Relaxed structures: Os(0001) on ZrO2(−111) (baddeleyite structure)

The metal film is strained to fit the substrate, and the learned potential PET-MAD placed it. DFT then relaxed the substrate's upper half and the film's two nearest planes, with the rest of the film rigid.

The substrate's slab alone (24 O and 12 Zr atoms), relaxed in r2SCAN+rVV10:
36
Lattice="6.7546 0 0 3.2547 6.5657 0 0 0 28.1027" pbc="T T F"
O 1.728 1.572 5.5
O 4.702 2.448 5.938
O 3.224 5.801 6.017
Zr 6.711 1.498 6.373
O 6.868 3.634 6.358
Zr 4.855 4.407 6.643
O 6.225 6 6.698
Zr 3.099 1.501 6.938
Zr 8.191 5.115 6.913
O 2.896 3.671 7.44
O 5.1 0.525 7.634
O 1.13 1.45 7.989
O 5.102 4.09 8.623
O 7.905 4.805 9.001
O 3.37 1.708 9.226
Zr 3.125 3.917 9.547
O 3.343 5.962 9.635
Zr 4.875 0.289 9.808
Zr 1.389 0.954 9.969
O 6.174 1.872 10.137
Zr 6.377 3.922 10.245
O 6.173 6.104 10.552
O 1.613 3.013 10.78
O 4.412 3.739 11.163
O 8.396 6.373 11.793
O 1.174 0.722 12.14
O 6.623 4.152 12.352
Zr 8.089 2.703 12.861
Zr 6.431 6.318 12.851
O 3.299 1.82 13.087
Zr 4.667 3.414 13.143
O 2.654 4.186 13.422
Zr 9.572 6.323 13.407
O 6.303 2.013 13.759
O 4.82 5.374 13.851
O 7.8 6.25 14.286

The strained film alone (28 Os atoms), relaxed in r2SCAN+rVV10:
28
Lattice="6.7546 0 0 3.2547 6.5657 0 0 0 28.1027" pbc="T T F"
Os 3.498 0.181 16.311
Os 5.893 1.119 16.311
Os 1.533 2.057 16.311
Os 3.928 2.994 16.311
Os 6.322 3.932 16.311
Os 8.717 4.87 16.311
Os 4.358 5.808 16.311
Os 2.009 0.531 18.41
Os 4.404 1.469 18.41
Os 6.799 2.407 18.41
Os 2.439 3.345 18.41
Os 4.834 4.282 18.41
Os 7.229 5.221 18.41
Os 9.623 6.158 18.41
Os 3.502 0.191 20.575
Os 5.897 1.129 20.575
Os 1.537 2.067 20.575
Os 3.932 3.005 20.575
Os 6.327 3.943 20.575
Os 8.722 4.88 20.575
Os 4.362 5.819 20.575
Os 2.049 0.503 22.731
Os 4.444 1.441 22.731
Os 6.839 2.379 22.731
Os 2.479 3.317 22.731
Os 4.874 4.255 22.731
Os 7.269 5.193 22.731
Os 9.664 6.131 22.731
